Relaxed structures from a DFT study of perovskite BaTiO3; (111) film at 0% biaxial strain

They can include metastable forms, forms that only their symmetry keeps from distorting, and reference structures, such as a clean host or a free molecule. Many lattices were held, and may come from another functional. Learned potentials proposed many of the starting structures, and made any amorphous part.

A crystal, started in the perovskite structure (4 Ba, 12 O and 4 Ti atoms), loosely relaxed in PBEsol while clamped as a (111) film:
20
Lattice="4.0088 3.952 0.0227 3.9901 -3.9901 0 -0.0187 0.0382 -8.003" pbc="T T T"
O 2.002 -1.957 -7.937
O 2.011 2.014 -7.926
Ti 5.905 -1.939 -6.06
O 4.037 -1.992 -5.962
O 2.015 -0.01 -5.957
O 4.047 1.979 -5.951
Ti 5.914 2.032 -6.049
O 6.015 -0.029 -5.946
Ba 3.963 -0.002 -4.009
Ba 7.963 -0.021 -3.998
O 2.011 -1.977 -3.935
O 2.021 1.994 -3.924
Ti 5.914 -2.04 -2.059
O 4.047 -1.98 -1.961
O 2.025 0.026 -1.956
Ti 5.923 1.931 -2.048
O 6.024 0.007 -1.945
O 4.057 1.991 -1.949
Ba 3.972 -0.011 -0.008
Ba 7.972 -0.03 0.003

A crystal, started in the perovskite structure (BaTiO3), relaxed in PBEsol while clamped as a (111) film:
{"group": "Cm", "cell": {"a": 5.655, "b": 5.643, "c": 3.98, "beta": 90.13}, "sites": [["Ba", "2a", 0.4784, 0.5, 0.0014], ["O", "2a", 0.4912, 0, 0.985], ["O", "4b", 0.2442, 0.2465, 0.4908], ["Ti", "2a", 0.4667, 0, 0.5116]]}

A crystal, started in the perovskite structure (BaTiO3), relaxed in r2SCAN+rVV10 while clamped as a (111) film:
{"group": "Cm", "cell": {"a": 5.679, "b": 5.665, "c": 3.993, "beta": 90.15}, "sites": [["Ba", "2a", 0.4786, 0.5, 0.0011], ["O", "2a", 0.4909, 0, 0.984], ["O", "4b", 0.2447, 0.2456, 0.4911], ["Ti", "2a", 0.4657, 0, 0.5123]]}

A crystal, started in the perovskite structure (BaTiO3), relaxed in LDA while clamped as a (111) film:
{"group": "Cm", "cell": {"a": 5.588, "b": 5.583, "c": 3.943, "beta": 90.06}, "sites": [["Ba", "2a", 0.4801, 0.5, 0.0002], ["O", "2a", 0.4898, 0, 0.9878], ["O", "4b", 0.2418, 0.2477, 0.4916], ["Ti", "2a", 0.4711, 0, 0.5083]]}
